Relaxed structures from a DFT study of the aqueous cleavage of the Ge-H bond of GeH(GeH3)F-H (a cluster model of germanium) by OH⁻; 3 further explicit waters

They can include metastable forms and fragments. Learned potentials proposed many of the starting structures.

The reactants' complex (1 F, 2 Ge, 12 H and 4 O atoms, charge -1, singlet), relaxed in B3LYP-D4 in a continuum of water:
19
pbc="F F F"
F -0.21 -2.06 -0.305
Ge -1.695 -1.243 0.401
Ge -2.328 0.484 -1.197
H -1.183 -0.783 1.774
O 2.203 0.887 0.424
O 1.3 -0.098 -1.841
O 2.1 -1.552 1.393
O 0.264 2.2 1.555
H -2.667 -2.43 0.521
H -2.183 -0.082 -2.619
H -1.44 1.727 -1.028
H -3.799 0.854 -0.929
H 3.065 1.325 0.381
H 1.68 0.316 -0.999
H 0.778 -0.846 -1.508
H 1.353 -1.901 0.88
H 2.197 -0.605 1.049
H -0.475 2.094 0.938
H 1.04 1.713 1.109

The products' complex (1 F, 2 Ge, 12 H and 4 O atoms, charge -1, singlet), relaxed in B3LYP-D4 in a continuum of water:
19
pbc="F F F"
F -2.653 1.335 -0.243
Ge -1.102 0.389 0.632
Ge 0.328 1.562 -0.949
H 1.186 2.987 2.207
O -1.944 -1.159 0.07
O 0.344 -0.654 1.396
O 1.998 -1.796 -0.345
O -0.332 -2.455 -1.792
H -1.619 0.923 1.984
H -0.045 1.131 -2.384
H 0.106 3.086 -0.843
H 1.831 1.28 -0.737
H -2.772 -0.886 -0.358
H 1.192 2.227 2.25
H 0.026 -1.254 2.088
H 2.462 -1.053 -0.759
H 1.403 -1.368 0.339
H 0.545 -2.275 -1.388
H -0.956 -2.019 -1.166

An intermediate (1 F, 2 Ge, 12 H and 4 O atoms, charge -1, singlet), relaxed in B3LYP-D4 in a continuum of water:
19
pbc="F F F"
F 0.11 -0.576 -2.675
Ge 0.176 -1.444 -0.724
Ge 1.925 0.195 -0.302
H 0.564 -2.76 -1.424
O 0.064 -2.171 1.101
O -1.647 1.818 0.6
O -1.236 1.665 -2.213
O -0.574 0.052 2.431
H -1.316 -1.089 -0.68
H 2.604 -0.041 1.069
H 1.373 1.635 -0.305
H 3.024 0.119 -1.387
H 0.925 -2.505 1.396
H -2.599 1.806 0.783
H -1.35 1.664 -1.239
H -0.307 -0.807 1.988
H -0.731 0.836 -2.409
H 0.256 0.436 2.751
H -1.261 1.166 1.237

An intermediate (1 F, 2 Ge, 12 H and 4 O atoms, charge -1, singlet), relaxed in B3LYP-D4 in a continuum of water:
19
pbc="F F F"
F -0.185 1.829 1.02
Ge 0.378 0.264 1.788
Ge 2.592 -0.157 0.851
H -0.14 -2.172 -0.556
O 0.074 -0.519 -2.366
O -0.859 -0.924 1.297
O -1.411 1.629 -1.494
O -3.184 0.08 0.113
H 0.158 0.572 3.278
H 2.947 -1.634 1.078
H 2.562 0.168 -0.65
H 3.606 0.75 1.57
H -0.008 -1.205 -1.62
H -2.431 -0.307 0.614
H -0.538 -1.488 0.459
H -0.962 1.847 -0.656
H -0.882 0.871 -1.848
H 1.007 -0.253 -2.337
H -2.724 0.651 -0.54
